Relaxed structures from a DFT study of Mg on Al's site at the threading edge (a-type) dislocation in AlN (P63mc)

They can include metastable forms and reference structures, such as a clean host or a free molecule. Learned potentials proposed many of the starting structures, and made any amorphous part.

The defect in the dipole's cell (Al339MgN340, net moment 1 μB), relaxed in r2SCAN:
680
Lattice="26.4386 0 -0.0002 1.6211 26.9622 -0.0001 0 0 9.9566" pbc="T T T"
N 8.989 9.065 1.821
N 22.214 16.198 1.848
N 23.466 19.078 1.815
N 21.04 19.15 1.826
N 18.905 0.21 1.899
N 22.18 0.176 1.902
N 25.469 0.253 1.898
N 2.355 0.413 1.896
N 15.594 0.364 1.903
N 5.681 0.585 1.898
N 12.273 0.559 1.901
N 8.977 0.657 1.901
N 20.559 2.831 1.896
N 23.8 2.839 1.896
N 0.63 2.93 1.896
N 17.309 2.912 1.898
N 3.945 3.095 1.898
N 14.012 3.08 1.901
N 7.306 3.301 1.901
N 10.659 3.296 1.903
N 18.999 5.525 1.894
N 22.183 5.482 1.892
N 25.374 5.521 1.893
N 2.159 5.642 1.897
N 15.792 5.648 1.899
N 5.452 5.859 1.905
N 12.511 5.864 1.907
N 8.982 6.252 1.932
N 20.658 8.187 1.884
N 23.726 8.178 1.883
N 17.615 8.293 1.885
N 26.781 8.272 1.883
N 3.34 8.462 1.88
N 14.631 8.482 1.882
N 6.216 8.749 1.856
N 11.762 8.76 1.857
N 22.198 10.87 1.875
N 25.185 10.927 1.875
N 19.217 10.958 1.878
N 1.691 11.121 1.877
N 16.283 11.161 1.881
N 4.595 11.374 1.871
N 13.38 11.394 1.873
N 7.49 11.625 1.857
N 10.485 11.631 1.858
N 20.731 13.598 1.868
N 23.679 13.568 1.864
N 17.829 13.839 1.88
N 26.592 13.778 1.872
N 3.059 14.029 1.875
N 14.915 14.062 1.879
N 5.989 14.242 1.87
N 8.987 14.318 1.869
N 11.984 14.255 1.872
N 25.064 16.404 1.858
N 19.374 16.495 1.877
N 1.513 16.688 1.873
N 16.462 16.735 1.882
N 4.464 16.884 1.875
N 13.506 16.908 1.879
N 7.47 16.987 1.875
N 10.499 16.995 1.877
N 26.258 19.33 1.862
N 18.154 19.384 1.886
N 2.823 19.511 1.877
N 15.131 19.549 1.883
N 5.887 19.629 1.881
N 12.066 19.65 1.884
N 8.977 19.677 1.882
N 23.94 21.816 1.907
N 27.32 22.032 1.894
N 17.006 22.103 1.907
N 4.149 22.202 1.89
N 7.367 22.303 1.89
N 10.562 22.323 1.891
N 13.759 22.258 1.896
N 22.159 24.469 1.912
N 25.486 24.528 1.901
N 18.818 24.598 1.91
N 2.388 24.706 1.895
N 15.485 24.81 1.9
N 5.694 24.869 1.894
N 12.211 24.94 1.897
N 8.961 24.959 1.895
N 20.436 21.822 2.072
Al 22.192 20.749 2.437
Al 18.92 2.016 2.475
Al 22.178 1.981 2.476
Al 25.448 2.053 2.475
Al 2.317 2.207 2.475
Al 15.632 2.166 2.477
Al 5.654 2.389 2.476
Al 12.306 2.366 2.477
Al 8.982 2.473 2.476
Al 20.581 4.628 2.478
Al 23.785 4.634 2.478
Al 0.571 4.723 2.478
Al 17.37 4.709 2.479
Al 3.844 4.883 2.48
Al 14.114 4.873 2.481
Al 7.203 5.093 2.5
Al 10.765 5.09 2.501
Al 19.102 7.319 2.482
Al 22.189 7.274 2.48
Al 25.283 7.314 2.481
Al 1.913 7.432 2.482
Al 16.05 7.441 2.484
Al 4.91 7.624 2.484
Al 13.066 7.632 2.485
Al 7.736 7.931 2.489
Al 10.246 7.936 2.491
Al 20.684 9.973 2.481
Al 23.707 9.964 2.479
Al 17.689 10.087 2.482
Al 26.714 10.062 2.479
Al 3.228 10.258 2.477
Al 14.75 10.283 2.479
Al 6.127 10.525 2.473
Al 11.852 10.537 2.474
Al 8.989 10.764 2.472
Al 22.197 12.641 2.478
Al 19.217 12.738 2.48
Al 25.189 12.703 2.477
Al 1.681 12.915 2.475
Al 16.301 12.96 2.479
Al 4.59 13.162 2.474
Al 13.39 13.184 2.476
Al 7.506 13.376 2.476
Al 10.472 13.382 2.477
Al 23.694 15.315 2.475
Al 20.716 15.351 2.481
Al 17.838 15.633 2.481
Al 26.593 15.56 2.473
Al 3.051 15.823 2.474
Al 14.929 15.858 2.478
Al 5.995 16.017 2.476
Al 11.98 16.031 2.478
Al 8.987 16.089 2.477
Al 22.229 17.885 2.516
Al 24.976 18.157 2.467
Al 19.479 18.265 2.486
Al 1.399 18.478 2.471
Al 16.574 18.532 2.477
Al 4.393 18.669 2.473
Al 13.568 18.695 2.476
Al 7.446 18.769 2.474
Al 10.515 18.777 2.476
Al 25.724 21.083 2.455
Al 18.623 21.158 2.46
Al 2.574 21.288 2.466
Al 15.334 21.335 2.468
Al 5.788 21.413 2.471
Al 12.142 21.437 2.474
Al 8.97 21.463 2.473
Al 23.831 23.628 2.462
Al 20.468 23.656 2.481
Al 27.201 23.823 2.467
Al 17.104 23.898 2.468
Al 4.079 23.99 2.47
Al 7.346 24.094 2.472
Al 10.582 24.116 2.474
Al 13.82 24.051 2.474
Al 22.155 26.29 2.474
Al 25.456 26.339 2.472
Al 18.846 26.414 2.467
Al 2.345 26.501 2.473
Al 15.521 26.611 2.474
Al 5.67 26.665 2.473
Al 12.229 26.743 2.474
Al 8.962 26.76 2.473
N 7.704 7.843 4.342
N 10.277 7.845 4.344
N 8.99 10.735 4.33
N 23.703 15.304 4.346
N 22.206 17.868 4.341
N 25 18.153 4.326
N 18.919 2.043 4.388
N 22.179 2.002 4.386
N 25.45 2.078 4.385
N 2.319 2.237 4.386
N 15.626 2.202 4.388
N 5.658 2.417 4.391
N 12.298 2.397 4.392
N 8.981 2.498 4.392
N 20.583 4.643 4.381
N 23.785 4.65 4.381
N 0.568 4.741 4.382
N 17.374 4.726 4.384
N 3.84 4.906 4.386
N 14.117 4.896 4.389
N 7.219 5.126 4.394
N 10.746 5.124 4.396
N 19.108 7.319 4.373
N 22.19 7.278 4.373
N 25.279 7.316 4.372
N 1.899 7.426 4.37
N 16.065 7.432 4.372
N 4.878 7.6 4.363
N 13.098 7.606 4.365
N 20.681 9.967 4.368
N 23.709 9.959 4.367
N 17.684 10.073 4.369
N 26.72 10.05 4.366
N 3.234 10.239 4.365
N 14.746 10.263 4.369
N 6.131 10.497 4.354
N 11.849 10.508 4.356
N 22.196 12.635 4.362
N 19.204 12.722 4.365
N 25.201 12.69 4.36
N 1.697 12.895 4.363
N 16.29 12.941 4.369
N 4.604 13.141 4.362
N 13.377 13.162 4.365
N 7.515 13.356 4.352
N 10.464 13.362 4.353
N 20.7 15.339 4.354
N 26.605 15.543 4.357
N 17.834 15.622 4.369
N 3.064 15.802 4.364
N 14.919 15.837 4.369
N 6.003 16.002 4.362
N 11.972 16.016 4.365
N 8.987 16.077 4.362
N 19.483 18.294 4.359
N 1.411 18.463 4.359
N 16.564 18.517 4.37
N 4.397 18.661 4.368
N 13.562 18.685 4.373
N 7.446 18.766 4.37
N 10.512 18.773 4.371
N 22.431 20.6 4.417
N 25.735 21.067 4.391
N 18.525 21.16 4.399
N 2.568 21.293 4.383
N 15.314 21.338 4.382
N 5.784 21.422 4.379
N 12.137 21.443 4.38
N 8.967 21.472 4.379
N 23.828 23.636 4.393
N 20.419 23.754 4.413
N 27.201 23.846 4.384
N 17.084 23.935 4.388
N 4.079 24.014 4.383
N 7.346 24.114 4.383
N 10.579 24.133 4.383
N 13.813 24.072 4.386
N 22.153 26.314 4.393
N 25.457 26.361 4.389
N 2.349 26.531 4.385
N 18.83 26.472 4.383
N 15.511 26.646 4.389
N 5.673 26.694 4.386
N 8.963 26.784 4.387
N 12.225 26.768 4.388
Al 5.44 5.866 4.94
Al 12.525 5.871 4.941
Al 8.986 6.305 4.861
Al 8.989 9.005 4.941
Al 18.898 0.238 4.966
Al 22.175 0.197 4.963
Al 25.469 0.281 4.962
Al 2.357 0.445 4.962
Al 15.585 0.404 4.964
Al 5.683 0.611 4.961
Al 12.269 0.585 4.963
Al 8.978 0.678 4.961
Al 20.558 2.85 4.964
Al 17.309 2.934 4.963
Al 23.799 2.858 4.963
Al 0.629 2.955 4.961
Al 3.944 3.122 4.959
Al 14.011 3.106 4.961
Al 7.307 3.327 4.954
Al 10.658 3.321 4.954
Al 19.003 5.533 4.963
Al 22.183 5.492 4.963
Al 25.37 5.532 4.961
Al 2.149 5.653 4.957
Al 15.803 5.656 4.958
Al 20.659 8.184 4.967
Al 23.725 8.177 4.966
Al 17.617 8.284 4.967
Al 26.779 8.265 4.965
Al 3.335 8.446 4.965
Al 14.637 8.464 4.966
Al 6.22 8.714 4.955
Al 11.758 8.723 4.957
Al 19.208 10.943 4.97
Al 22.197 10.861 4.969
Al 25.193 10.915 4.968
Al 1.703 11.102 4.965
Al 16.272 11.14 4.967
Al 4.609 11.349 4.962
Al 13.368 11.369 4.965
Al 7.503 11.595 4.961
Al 10.474 11.601 4.961
Al 20.718 13.582 4.973
Al 23.688 13.553 4.97
Al 17.813 13.82 4.968
Al 26.609 13.756 4.964
Al 3.079 14.005 4.963
Al 14.898 14.039 4.967
Al 6.005 14.221 4.964
Al 11.971 14.234 4.966
Al 8.988 14.302 4.963
Al 22.211 16.165 4.974
Al 25.077 16.383 4.963
Al 19.365 16.485 4.972
Al 1.53 16.665 4.963
Al 16.447 16.717 4.971
Al 4.475 16.868 4.966
Al 13.496 16.892 4.969
Al 7.475 16.978 4.966
Al 10.496 16.985 4.967
Al 23.504 19.003 4.951
Al 21.023 19.111 5.013
Al 26.29 19.308 4.964
Al 18.116 19.38 4.98
Al 2.831 19.504 4.967
Al 15.12 19.544 4.973
Al 5.889 19.629 4.967
Al 12.064 19.649 4.969
Al 8.978 19.679 4.967
Al 23.948 21.82 4.96
Al 16.947 22.142 4.976
Al 27.322 22.058 4.963
Al 4.149 22.222 4.965
Al 7.367 22.318 4.965
Al 10.561 22.336 4.966
Al 13.751 22.273 4.967
Al 22.144 24.493 4.975
Al 25.481 24.552 4.964
Al 2.389 24.738 4.963
Al 18.77 24.686 4.976
Al 15.475 24.843 4.968
Al 5.696 24.895 4.963
Al 8.963 24.979 4.964
Al 12.209 24.961 4.965
Al 20.067 22.05 5.076
N 6.216 8.749 6.834
N 11.761 8.761 6.835
N 8.989 9.065 6.799
N 4.595 11.373 6.849
N 7.49 11.624 6.835
N 10.485 11.63 6.836
N 20.729 13.606 6.848
N 23.681 13.573 6.843
N 5.991 14.241 6.848
N 8.987 14.317 6.847
N 22.215 16.192 6.822
N 25.078 16.405 6.839
N 23.552 19.026 6.811
N 26.331 19.327 6.844
N 18.9 0.212 6.882
N 22.178 0.175 6.875
N 25.468 0.252 6.876
N 2.355 0.414 6.875
N 15.585 0.379 6.878
N 5.68 0.586 6.877
N 12.269 0.564 6.879
N 8.976 0.659 6.879
N 20.559 2.832 6.874
N 23.799 2.839 6.873
N 0.629 2.93 6.874
N 17.309 2.915 6.877
N 3.944 3.095 6.876
N 14.009 3.085 6.878
N 7.306 3.301 6.879
N 10.657 3.298 6.881
N 18.999 5.526 6.872
N 22.183 5.483 6.87
N 25.374 5.522 6.871
N 2.159 5.642 6.875
N 15.792 5.649 6.878
N 5.452 5.859 6.883
N 12.51 5.866 6.885
N 8.982 6.252 6.91
N 20.659 8.188 6.863
N 23.726 8.18 6.862
N 17.615 8.294 6.864
N 26.781 8.272 6.861
N 3.34 8.461 6.858
N 14.631 8.483 6.86
N 22.198 10.874 6.854
N 25.186 10.929 6.853
N 19.217 10.96 6.856
N 1.692 11.12 6.855
N 16.283 11.162 6.859
N 13.38 11.394 6.851
N 17.828 13.843 6.858
N 26.595 13.776 6.85
N 3.062 14.027 6.853
N 14.913 14.061 6.857
N 11.983 14.254 6.85
N 19.368 16.514 6.857
N 1.525 16.685 6.853
N 16.451 16.734 6.859
N 4.47 16.883 6.853
N 13.501 16.906 6.857
N 7.472 16.987 6.854
N 10.498 16.994 6.855
N 20.988 19.174 6.87
N 18.088 19.387 6.851
N 2.851 19.512 6.854
N 5.896 19.63 6.858
N 15.107 19.552 6.863
N 8.977 19.678 6.86
N 12.058 19.651 6.861
N 23.97 21.799 6.876
N 20.173 21.95 6.9
N 27.334 22.038 6.87
N 16.942 22.125 6.872
N 4.154 22.205 6.868
N 7.367 22.304 6.868
N 10.557 22.325 6.869
N 13.743 22.262 6.87
N 22.154 24.463 6.881
N 25.483 24.523 6.88
N 2.389 24.708 6.873
N 18.769 24.651 6.878
N 15.471 24.822 6.878
N 5.694 24.87 6.872
N 12.207 24.944 6.875
N 8.96 24.96 6.873
Al 8.989 10.764 7.45
Al 22.224 17.915 7.419
Al 25.021 18.177 7.438
Al 19.462 18.32 7.449
Al 22.478 20.549 7.374
Al 25.762 21.065 7.425
Al 2.582 21.286 7.442
Al 5.79 21.413 7.448
Al 23.825 23.616 7.443
Al 27.203 23.824 7.446
Al 4.079 23.991 7.449
Al 25.453 26.336 7.45
Al 18.92 2.019 7.456
Al 22.178 1.979 7.454
Al 25.447 2.053 7.453
Al 2.316 2.208 7.454
Al 15.628 2.175 7.457
Al 5.654 2.389 7.454
Al 12.304 2.37 7.456
Al 8.981 2.474 7.455
Al 20.581 4.628 7.456
Al 23.785 4.634 7.456
Al 0.571 4.723 7.456
Al 17.37 4.711 7.457
Al 3.844 4.884 7.458
Al 14.113 4.876 7.46
Al 7.203 5.093 7.478
Al 10.763 5.091 7.479
Al 19.102 7.32 7.46
Al 22.189 7.275 7.458
Al 25.283 7.314 7.459
Al 1.913 7.432 7.461
Al 16.05 7.442 7.462
Al 4.91 7.624 7.462
Al 13.066 7.633 7.464
Al 7.736 7.93 7.468
Al 10.246 7.937 7.469
Al 20.684 9.975 7.459
Al 23.707 9.966 7.457
Al 17.69 10.088 7.46
Al 26.714 10.062 7.457
Al 3.228 10.258 7.456
Al 14.75 10.284 7.457
Al 6.128 10.525 7.451
Al 11.852 10.537 7.453
Al 22.197 12.647 7.455
Al 19.216 12.742 7.458
Al 25.19 12.705 7.455
Al 1.683 12.913 7.453
Al 16.301 12.962 7.456
Al 4.591 13.161 7.452
Al 13.389 13.183 7.455
Al 7.507 13.375 7.455
Al 10.471 13.382 7.455
Al 23.697 15.327 7.454
Al 20.713 15.367 7.459
Al 17.838 15.642 7.455
Al 26.6 15.56 7.45
Al 3.058 15.82 7.452
Al 14.924 15.855 7.457
Al 5.998 16.015 7.454
Al 11.978 16.03 7.456
Al 8.987 16.088 7.455
Al 1.432 18.48 7.451
Al 16.549 18.532 7.46
Al 4.407 18.668 7.452
Al 13.556 18.694 7.456
Al 7.449 18.769 7.453
Al 10.512 18.776 7.454
Al 18.509 21.156 7.469
Al 15.305 21.337 7.457
Al 12.134 21.437 7.453
Al 8.968 21.464 7.451
Al 20.416 23.719 7.47
Al 17.084 23.911 7.457
Al 7.346 24.095 7.451
Al 10.579 24.117 7.452
Al 13.813 24.054 7.453
Al 22.156 26.288 7.455
Al 18.829 26.438 7.464
Al 2.345 26.502 7.451
Al 15.516 26.62 7.454
Al 5.67 26.665 7.451
Al 12.227 26.745 7.453
Al 8.962 26.761 7.452
N 25.28 7.316 9.35
N 1.899 7.426 9.348
N 4.878 7.6 9.341
N 13.098 7.606 9.344
N 7.704 7.843 9.321
N 10.277 7.845 9.322
N 20.681 9.967 9.346
N 23.709 9.959 9.345
N 17.684 10.072 9.347
N 26.72 10.05 9.344
N 3.234 10.239 9.344
N 14.745 10.261 9.347
N 6.131 10.497 9.333
N 11.848 10.507 9.334
N 8.99 10.734 9.308
N 22.196 12.633 9.339
N 19.203 12.72 9.343
N 25.202 12.689 9.338
N 1.697 12.894 9.342
N 16.287 12.937 9.347
N 4.604 13.14 9.34
N 13.376 13.16 9.343
N 7.515 13.356 9.331
N 10.464 13.362 9.332
N 20.701 15.336 9.335
N 23.705 15.301 9.328
N 26.607 15.542 9.336
N 17.827 15.612 9.346
N 3.065 15.802 9.343
N 14.914 15.832 9.348
N 6.003 16.002 9.341
N 11.971 16.015 9.343
N 8.986 16.077 9.341
N 22.225 17.854 9.277
N 25.01 18.154 9.314
N 19.458 18.267 9.337
N 1.417 18.464 9.346
N 4.399 18.661 9.349
N 7.446 18.766 9.349
N 22.457 20.598 9.347
N 20.454 23.859 9.35
N 18.919 2.045 9.366
N 22.185 2.01 9.364
N 25.451 2.079 9.363
N 2.319 2.237 9.364
N 15.624 2.201 9.369
N 5.659 2.417 9.369
N 12.298 2.396 9.372
N 8.981 2.498 9.37
N 20.583 4.644 9.36
N 0.569 4.742 9.36
N 17.373 4.726 9.362
N 23.786 4.652 9.359
N 3.84 4.906 9.364
N 14.116 4.895 9.367
N 7.219 5.126 9.372
N 10.746 5.123 9.374
N 19.107 7.318 9.352
N 22.19 7.278 9.351
N 16.065 7.431 9.35
N 16.548 18.5 9.357
N 13.556 18.684 9.353
N 10.511 18.773 9.35
N 18.454 21.102 9.358
N 25.74 21.07 9.366
N 2.569 21.294 9.361
N 15.304 21.34 9.37
N 5.784 21.423 9.358
N 12.135 21.444 9.36
N 8.967 21.472 9.357
N 23.83 23.641 9.37
N 27.202 23.847 9.364
N 17.092 23.928 9.374
N 4.079 24.014 9.362
N 7.346 24.114 9.361
N 10.579 24.134 9.362
N 13.813 24.072 9.366
N 22.173 26.342 9.371
N 25.46 26.364 9.366
N 2.35 26.532 9.364
N 18.823 26.474 9.377
N 15.511 26.644 9.37
N 5.674 26.694 9.365
N 8.963 26.784 9.365
N 12.224 26.768 9.367
Al 8.986 6.305 9.84
Al 18.9 0.236 9.939
Al 22.182 0.208 9.943
Al 25.471 0.282 9.94
Al 2.358 0.445 9.941
Al 15.587 0.398 9.945
Al 5.684 0.611 9.94
Al 12.271 0.583 9.941
Al 8.978 0.678 9.939
Al 20.559 2.85 9.941
Al 17.308 2.933 9.941
Al 23.801 2.862 9.941
Al 0.63 2.955 9.94
Al 3.944 3.122 9.938
Al 14.011 3.105 9.94
Al 7.307 3.327 9.932
Al 10.658 3.321 9.933
Al 19.003 5.533 9.941
Al 22.183 5.492 9.941
Al 25.371 5.534 9.94
Al 2.15 5.654 9.935
Al 15.802 5.655 9.937
Al 5.44 5.867 9.918
Al 12.525 5.87 9.919
Al 20.659 8.183 9.945
Al 23.725 8.176 9.944
Al 17.617 8.283 9.945
Al 26.78 8.266 9.943
Al 3.335 8.446 9.943
Al 14.637 8.464 9.945
Al 6.22 8.714 9.934
Al 11.757 8.722 9.935
Al 8.989 9.005 9.92
Al 19.208 10.942 9.947
Al 22.197 10.861 9.946
Al 25.193 10.914 9.945
Al 1.703 11.102 9.943
Al 16.272 11.138 9.945
Al 4.609 11.349 9.941
Al 13.367 11.368 9.943
Al 7.503 11.595 9.939
Al 10.474 11.6 9.94
Al 20.719 13.58 9.947
Al 23.688 13.551 9.945
Al 17.811 13.815 9.945
Al 26.609 13.756 9.941
Al 3.079 14.005 9.942
Al 14.897 14.036 9.946
Al 6.005 14.221 9.942
Al 11.97 14.234 9.944
Al 8.988 14.302 9.942
Al 22.213 16.171 9.943
Al 25.078 16.385 9.934
Al 19.357 16.472 9.941
Al 1.53 16.664 9.941
Al 16.443 16.709 9.948
Al 4.476 16.868 9.944
Al 13.495 16.891 9.947
Al 7.475 16.978 9.945
Al 10.495 16.985 9.946
Al 23.497 19.009 9.889
Al 21.021 19.06 9.896
Al 26.289 19.312 9.931
Al 18.106 19.374 9.947
Al 2.833 19.506 9.945
Al 15.119 19.544 9.948
Al 5.89 19.63 9.946
Al 12.062 19.65 9.948
Al 8.977 19.679 9.946
Mg 20.34 21.914 9.911
Al 16.981 22.12 9.949
Al 27.322 22.059 9.942
Al 4.149 22.222 9.943
Al 7.367 22.318 9.943
Al 10.56 22.337 9.945
Al 13.752 22.274 9.948
Al 22.134 24.518 9.939
Al 25.481 24.555 9.939
Al 2.39 24.738 9.941
Al 18.818 24.652 9.942
Al 15.485 24.835 9.944
Al 5.696 24.895 9.942
Al 8.963 24.979 9.942
Al 12.211 24.961 9.943
Al 23.953 21.829 9.952
